Relaxed structures from a DFT study of H2O adsorbed on bare TiN(100)

They can include metastable forms and reference structures, such as a clean host or a free molecule. Learned potentials proposed many of the starting structures, and made any amorphous part.

A slab (H2N52OTi52), relaxed in r2SCAN+rVV10 with the first 52 atoms held:
107
Lattice="10.77 0 0 0 10.77 0 0 0 23" pbc="T T F"
N 0 0 5
Ti 2.071 0.414 5
N 4.142 0.828 5
Ti 6.213 1.243 5
N 8.285 1.657 5
Ti 10.356 2.071 5
N 1.657 2.485 5
Ti 3.728 2.9 5
N 5.799 3.314 5
Ti 7.87 3.728 5
N 9.941 4.142 5
Ti 1.243 4.557 5
N 3.314 4.971 5
Ti 5.385 5.385 5
N 7.456 5.799 5
Ti 9.527 6.213 5
N 0.828 6.628 5
Ti 2.9 7.042 5
N 4.971 7.456 5
Ti 7.042 7.87 5
N 9.113 8.285 5
Ti 0.414 8.699 5
N 2.485 9.113 5
Ti 4.557 9.527 5
N 6.628 9.941 5
Ti 8.699 10.356 5
Ti 0 0 7.112
N 2.071 0.414 7.112
Ti 4.142 0.828 7.112
N 6.213 1.243 7.112
Ti 8.285 1.657 7.112
N 10.356 2.071 7.112
Ti 1.657 2.485 7.112
N 3.728 2.9 7.112
Ti 5.799 3.314 7.112
N 7.87 3.728 7.112
Ti 9.941 4.142 7.112
N 1.243 4.557 7.112
Ti 3.314 4.971 7.112
N 5.385 5.385 7.112
Ti 7.456 5.799 7.112
N 9.527 6.213 7.112
Ti 0.828 6.628 7.112
N 2.9 7.042 7.112
Ti 4.971 7.456 7.112
N 7.042 7.87 7.112
Ti 9.113 8.285 7.112
N 0.414 8.699 7.112
Ti 2.485 9.113 7.112
N 4.557 9.527 7.112
Ti 6.628 9.941 7.112
N 8.699 10.356 7.112
Ti 2.072 0.414 9.221
N 4.142 0.828 9.238
Ti 6.214 1.245 9.22
N 8.285 1.654 9.242
Ti 10.355 2.069 9.219
N 1.656 2.486 9.237
Ti 3.729 2.901 9.22
N 5.8 3.315 9.238
Ti 7.87 3.73 9.218
N 9.941 4.145 9.239
Ti 1.243 4.556 9.22
N 3.314 4.972 9.238
Ti 5.385 5.385 9.22
N 7.456 5.8 9.24
Ti 9.525 6.227 9.227
N 0.828 6.628 9.238
Ti 2.898 7.041 9.218
N 4.974 7.457 9.239
Ti 7.055 7.872 9.227
N 9.113 8.284 9.239
Ti 0.402 8.696 9.231
N 2.483 9.112 9.242
Ti 4.558 9.527 9.218
N 6.628 9.942 9.238
Ti 8.701 10.343 9.231
N 0 10.769 9.238
Ti 0.007 0.009 11.223
Ti 4.139 0.83 11.228
Ti 8.284 1.664 11.229
Ti 1.657 2.489 11.228
Ti 5.799 3.313 11.229
Ti 9.941 4.143 11.227
Ti 3.316 4.972 11.228
Ti 7.455 5.795 11.231
Ti 0.834 6.621 11.225
Ti 4.973 7.455 11.228
Ti 2.494 9.113 11.229
Ti 6.617 9.945 11.225
Ti 9.1 8.267 11.291
N 2.072 0.416 11.383
N 6.212 1.245 11.382
N 10.357 2.072 11.383
N 3.728 2.901 11.382
N 7.87 3.727 11.384
N 1.244 4.556 11.382
N 5.384 5.384 11.381
N 9.53 6.204 11.376
N 2.901 7.04 11.382
N 7.032 7.869 11.376
N 0.426 8.7 11.394
N 4.556 9.529 11.384
N 8.694 10.367 11.393
O 9.219 8.44 13.57
H 10.184 8.515 13.621
H 8.903 9.353 13.631

A slab (H2N52OTi52), relaxed in r2SCAN+rVV10 with the first 52 atoms held:
107
Lattice="10.77 0 0 0 10.77 0 0 0 23" pbc="T T F"
N 0 0 5
Ti 2.071 0.414 5
N 4.142 0.828 5
Ti 6.213 1.243 5
N 8.285 1.657 5
Ti 10.356 2.071 5
N 1.657 2.485 5
Ti 3.728 2.9 5
N 5.799 3.314 5
Ti 7.87 3.728 5
N 9.941 4.142 5
Ti 1.243 4.557 5
N 3.314 4.971 5
Ti 5.385 5.385 5
N 7.456 5.799 5
Ti 9.527 6.213 5
N 0.828 6.628 5
Ti 2.9 7.042 5
N 4.971 7.456 5
Ti 7.042 7.87 5
N 9.113 8.285 5
Ti 0.414 8.699 5
N 2.485 9.113 5
Ti 4.557 9.527 5
N 6.628 9.941 5
Ti 8.699 10.356 5
Ti 0 0 7.112
N 2.071 0.414 7.112
Ti 4.142 0.828 7.112
N 6.213 1.243 7.112
Ti 8.285 1.657 7.112
N 10.356 2.071 7.112
Ti 1.657 2.485 7.112
N 3.728 2.9 7.112
Ti 5.799 3.314 7.112
N 7.87 3.728 7.112
Ti 9.941 4.142 7.112
N 1.243 4.557 7.112
Ti 3.314 4.971 7.112
N 5.385 5.385 7.112
Ti 7.456 5.799 7.112
N 9.527 6.213 7.112
Ti 0.828 6.628 7.112
N 2.9 7.042 7.112
Ti 4.971 7.456 7.112
N 7.042 7.87 7.112
Ti 9.113 8.285 7.112
N 0.414 8.699 7.112
Ti 2.485 9.113 7.112
N 4.557 9.527 7.112
Ti 6.628 9.941 7.112
N 8.699 10.356 7.112
N 0 0 9.239
Ti 2.059 0.412 9.231
N 4.14 0.828 9.242
Ti 6.215 1.242 9.218
N 8.285 1.657 9.238
Ti 10.358 2.059 9.231
N 1.657 2.484 9.238
Ti 3.729 2.9 9.221
N 5.799 3.314 9.238
Ti 7.871 3.73 9.22
N 9.942 4.14 9.242
Ti 1.242 4.555 9.218
N 3.313 4.971 9.237
Ti 5.386 5.386 9.22
N 7.457 5.8 9.238
Ti 9.527 6.216 9.218
N 0.828 6.63 9.239
Ti 2.9 7.042 9.22
N 4.971 7.457 9.238
Ti 7.042 7.87 9.22
N 9.113 8.285 9.24
Ti 0.412 8.712 9.227
N 2.484 9.113 9.238
Ti 4.555 9.527 9.218
N 6.631 9.942 9.239
Ti 8.712 10.358 9.227
Ti 4.151 0.828 11.229
Ti 8.274 1.661 11.225
Ti 1.664 2.494 11.223
Ti 5.796 3.316 11.228
Ti 9.941 4.15 11.229
Ti 3.314 4.975 11.228
Ti 7.456 5.798 11.229
Ti 0.828 6.628 11.227
Ti 4.973 7.457 11.228
Ti 9.112 8.28 11.231
Ti 2.491 9.106 11.226
Ti 6.63 9.941 11.228
Ti 10.757 10.752 11.291
N 2.083 0.415 11.393
N 6.213 1.244 11.384
N 10.352 2.082 11.393
N 3.729 2.902 11.383
N 7.869 3.73 11.382
N 1.244 4.557 11.383
N 5.385 5.386 11.383
N 9.527 6.213 11.384
N 2.901 7.042 11.382
N 7.041 7.87 11.381
N 0.417 8.689 11.377
N 4.558 9.526 11.383
N 8.689 10.354 11.376
O 0.106 0.162 13.57
H 1.071 0.231 13.622
H 10.567 1.078 13.622

A slab (H2N52OTi52), relaxed in rev-vdW-DF2 with the first 52 atoms held:
107
Lattice="10.7851 0 0 0 10.7851 0 0 0 23.0322" pbc="T T F"
N 0 0 5.007
Ti 2.074 0.415 5.007
N 4.148 0.829 5.007
Ti 6.222 1.245 5.007
N 8.297 1.659 5.007
Ti 10.37 2.074 5.007
N 1.659 2.489 5.007
Ti 3.733 2.904 5.007
N 5.807 3.319 5.007
Ti 7.881 3.733 5.007
N 9.955 4.148 5.007
Ti 1.245 4.563 5.007
N 3.319 4.978 5.007
Ti 5.393 5.393 5.007
N 7.466 5.807 5.007
Ti 9.54 6.222 5.007
N 0.829 6.637 5.007
Ti 2.904 7.052 5.007
N 4.978 7.466 5.007
Ti 7.052 7.881 5.007
N 9.126 8.297 5.007
Ti 0.415 8.711 5.007
N 2.489 9.126 5.007
Ti 4.563 9.54 5.007
N 6.637 9.955 5.007
Ti 8.711 10.37 5.007
Ti 0 0 7.122
N 2.074 0.415 7.122
Ti 4.148 0.829 7.122
N 6.222 1.245 7.122
Ti 8.297 1.659 7.122
N 10.37 2.074 7.122
Ti 1.659 2.489 7.122
N 3.733 2.904 7.122
Ti 5.807 3.319 7.122
N 7.881 3.733 7.122
Ti 9.955 4.148 7.122
N 1.245 4.563 7.122
Ti 3.319 4.978 7.122
N 5.393 5.393 7.122
Ti 7.466 5.807 7.122
N 9.54 6.222 7.122
Ti 0.829 6.637 7.122
N 2.904 7.052 7.122
Ti 4.978 7.466 7.122
N 7.052 7.881 7.122
Ti 9.126 8.297 7.122
N 0.415 8.711 7.122
Ti 2.489 9.126 7.122
N 4.563 9.54 7.122
Ti 6.637 9.955 7.122
N 8.711 10.37 7.122
Ti 2.073 0.413 9.228
Ti 6.223 1.245 9.229
Ti 10.37 2.076 9.227
Ti 3.734 2.903 9.229
Ti 7.881 3.733 9.229
Ti 1.242 4.576 9.236
Ti 5.391 5.392 9.228
Ti 9.554 6.224 9.236
Ti 2.891 7.049 9.24
Ti 7.053 7.881 9.227
Ti 0.417 8.698 9.24
Ti 4.563 9.54 9.23
Ti 8.711 10.372 9.229
N 4.147 0.83 9.251
N 8.297 1.66 9.251
N 1.659 2.491 9.252
N 5.808 3.319 9.251
N 9.955 4.149 9.253
N 3.318 4.978 9.252
N 7.469 5.808 9.252
N 0.829 6.637 9.251
N 4.975 7.465 9.255
N 9.126 8.296 9.252
N 2.489 9.124 9.251
N 6.637 9.955 9.251
N 0.001 10.782 9.255
Ti -0.001 0.006 11.245
Ti 4.148 0.833 11.242
Ti 8.296 1.658 11.244
Ti 1.659 2.489 11.242
Ti 5.81 3.319 11.243
Ti 9.954 4.144 11.245
Ti 3.324 4.971 11.24
Ti 7.468 5.807 11.242
Ti 4.985 7.466 11.244
Ti 9.115 8.3 11.24
Ti 2.495 9.134 11.239
Ti 6.634 9.957 11.243
Ti 0.819 6.622 11.305
N 2.075 0.416 11.397
N 6.222 1.245 11.396
N 10.37 2.073 11.398
N 3.735 2.903 11.396
N 7.88 3.732 11.395
N 1.248 4.553 11.39
N 5.394 5.391 11.396
N 9.53 6.22 11.39
N 2.913 7.052 11.407
N 7.051 7.883 11.398
N 0.411 8.721 11.406
N 4.564 9.542 11.397
N 8.709 10.372 11.396
O 0.925 6.778 13.603
H 1.897 6.839 13.694
H 0.614 7.702 13.694

A slab (H2N52OTi52), relaxed in vdW-DF2 with the first 52 atoms held:
107
Lattice="11.0371 0 0 0 11.0371 0 0 0 23.5704" pbc="T T F"
N 0 0 5.124
Ti 2.122 0.424 5.124
N 4.245 0.849 5.124
Ti 6.367 1.274 5.124
N 8.491 1.698 5.124
Ti 10.613 2.122 5.124
N 1.698 2.547 5.124
Ti 3.821 2.972 5.124
N 5.943 3.396 5.124
Ti 8.065 3.821 5.124
N 10.188 4.245 5.124
Ti 1.274 4.67 5.124
N 3.396 5.094 5.124
Ti 5.519 5.519 5.124
N 7.641 5.943 5.124
Ti 9.763 6.367 5.124
N 0.849 6.792 5.124
Ti 2.972 7.217 5.124
N 5.094 7.641 5.124
Ti 7.217 8.065 5.124
N 9.339 8.491 5.124
Ti 0.424 8.915 5.124
N 2.547 9.339 5.124
Ti 4.67 9.763 5.124
N 6.792 10.188 5.124
Ti 8.915 10.613 5.124
Ti 0 0 7.288
N 2.122 0.424 7.288
Ti 4.245 0.849 7.288
N 6.367 1.274 7.288
Ti 8.491 1.698 7.288
N 10.613 2.122 7.288
Ti 1.698 2.547 7.288
N 3.821 2.972 7.288
Ti 5.943 3.396 7.288
N 8.065 3.821 7.288
Ti 10.188 4.245 7.288
N 1.274 4.67 7.288
Ti 3.396 5.094 7.288
N 5.519 5.519 7.288
Ti 7.641 5.943 7.288
N 9.763 6.367 7.288
Ti 0.849 6.792 7.288
N 2.972 7.217 7.288
Ti 5.094 7.641 7.288
N 7.217 8.065 7.288
Ti 9.339 8.491 7.288
N 0.424 8.915 7.288
Ti 2.547 9.339 7.288
N 4.67 9.763 7.288
Ti 6.792 10.188 7.288
N 8.915 10.613 7.288
Ti 2.122 0.421 9.445
Ti 6.368 1.274 9.447
Ti 10.613 2.125 9.445
Ti 3.821 2.971 9.446
Ti 8.065 3.82 9.447
Ti 5.517 5.518 9.445
Ti 7.219 8.065 9.444
Ti 4.67 9.763 9.448
Ti 8.915 10.615 9.447
N 4.244 0.849 9.477
N 8.491 1.698 9.478
N 1.697 2.55 9.48
N 5.943 3.397 9.478
N 10.188 4.246 9.48
Ti 1.27 4.687 9.457
N 3.395 5.094 9.479
N 7.644 5.944 9.48
Ti 9.781 6.37 9.457
N 0.849 6.792 9.478
Ti 2.954 7.213 9.461
N 5.091 7.64 9.483
N 9.34 8.49 9.479
Ti 0.427 8.897 9.461
N 2.547 9.338 9.479
N 6.792 10.188 9.478
N 0.001 11.034 9.483
Ti 0.001 0.005 11.515
Ti 4.244 0.854 11.513
Ti 8.49 1.695 11.514
Ti 1.697 2.548 11.513
Ti 5.947 3.397 11.513
Ti 10.185 4.239 11.515
Ti 3.404 5.087 11.511
Ti 7.644 5.943 11.513
Ti 5.101 7.64 11.515
Ti 9.327 8.497 11.511
Ti 2.554 9.347 11.511
Ti 6.787 10.19 11.513
N 1.277 4.659 11.646
N 9.753 6.366 11.646
Ti 0.839 6.779 11.586
N 2.124 0.425 11.652
N 6.368 1.274 11.651
N 10.612 2.121 11.653
N 3.823 2.971 11.651
N 8.065 3.819 11.651
N 5.52 5.517 11.652
N 2.984 7.217 11.66
N 7.215 8.067 11.653
N 0.42 8.926 11.66
N 4.67 9.765 11.652
N 8.912 10.614 11.651
O 0.912 6.885 13.941
H 1.865 6.925 14.145
H 0.573 7.776 14.149

A slab (H2N52OTi52), relaxed in RPBE with the first 52 atoms held:
107
Lattice="10.896 0 0 0 10.896 0 0 0 23.2691" pbc="T T F"
N 0 0 5.058
Ti 2.095 0.419 5.058
N 4.191 0.838 5.058
Ti 6.286 1.258 5.058
N 8.382 1.676 5.058
Ti 10.477 2.095 5.058
N 1.676 2.514 5.058
Ti 3.772 2.934 5.058
N 5.867 3.353 5.058
Ti 7.962 3.772 5.058
N 10.057 4.191 5.058
Ti 1.258 4.61 5.058
N 3.353 5.029 5.058
Ti 5.448 5.448 5.058
N 7.543 5.867 5.058
Ti 9.639 6.286 5.058
N 0.838 6.706 5.058
Ti 2.934 7.124 5.058
N 5.029 7.543 5.058
Ti 7.124 7.962 5.058
N 9.22 8.382 5.058
Ti 0.419 8.801 5.058
N 2.514 9.22 5.058
Ti 4.61 9.639 5.058
N 6.706 10.057 5.058
Ti 8.801 10.477 5.058
Ti 0 0 7.195
N 2.095 0.419 7.195
Ti 4.191 0.838 7.195
N 6.286 1.258 7.195
Ti 8.382 1.676 7.195
N 10.477 2.095 7.195
Ti 1.676 2.514 7.195
N 3.772 2.934 7.195
Ti 5.867 3.353 7.195
N 7.962 3.772 7.195
Ti 10.057 4.191 7.195
N 1.258 4.61 7.195
Ti 3.353 5.029 7.195
N 5.448 5.448 7.195
Ti 7.543 5.867 7.195
N 9.639 6.286 7.195
Ti 0.838 6.706 7.195
N 2.934 7.124 7.195
Ti 5.029 7.543 7.195
N 7.124 7.962 7.195
Ti 9.22 8.382 7.195
N 0.419 8.801 7.195
Ti 2.514 9.22 7.195
N 4.61 9.639 7.195
Ti 6.706 10.057 7.195
N 8.801 10.477 7.195
Ti 2.095 0.417 9.326
N 4.19 0.838 9.343
Ti 6.287 1.258 9.327
N 8.382 1.677 9.344
Ti 10.476 2.097 9.326
N 1.676 2.517 9.345
Ti 3.772 2.933 9.327
N 5.867 3.353 9.343
Ti 7.962 3.771 9.328
N 10.058 4.191 9.346
Ti 1.255 4.623 9.335
N 3.351 5.029 9.345
Ti 5.447 5.448 9.326
N 7.546 5.867 9.345
Ti 9.652 6.288 9.335
Ti 2.921 7.122 9.34
N 5.027 7.542 9.346
Ti 7.126 7.962 9.326
N 9.22 8.382 9.345
Ti 0.421 8.787 9.34
N 2.514 9.218 9.344
Ti 4.61 9.638 9.328
N 6.705 10.058 9.343
Ti 8.801 10.479 9.328
N 0.001 10.894 9.346
N 0.838 6.705 9.352
Ti -0.001 0.006 11.349
Ti 4.191 0.843 11.349
Ti 8.381 1.675 11.35
Ti 1.676 2.515 11.348
Ti 5.87 3.353 11.349
Ti 3.359 5.022 11.347
Ti 7.546 5.866 11.348
Ti 5.037 7.542 11.349
Ti 9.208 8.386 11.347
Ti 2.522 9.229 11.346
Ti 6.702 10.06 11.349
Ti 10.056 4.185 11.352
Ti 0.828 6.692 11.416
N 2.097 0.42 11.522
N 6.286 1.258 11.522
N 10.476 2.094 11.523
N 3.773 2.933 11.521
N 7.961 3.77 11.52
N 1.26 4.599 11.513
N 5.45 5.446 11.522
N 9.628 6.284 11.513
N 2.946 7.126 11.533
N 7.124 7.964 11.523
N 0.414 8.813 11.533
N 4.611 9.641 11.522
N 8.798 10.479 11.522
O 0.931 6.845 13.851
H 1.9 6.919 13.916
H 0.624 7.766 13.919
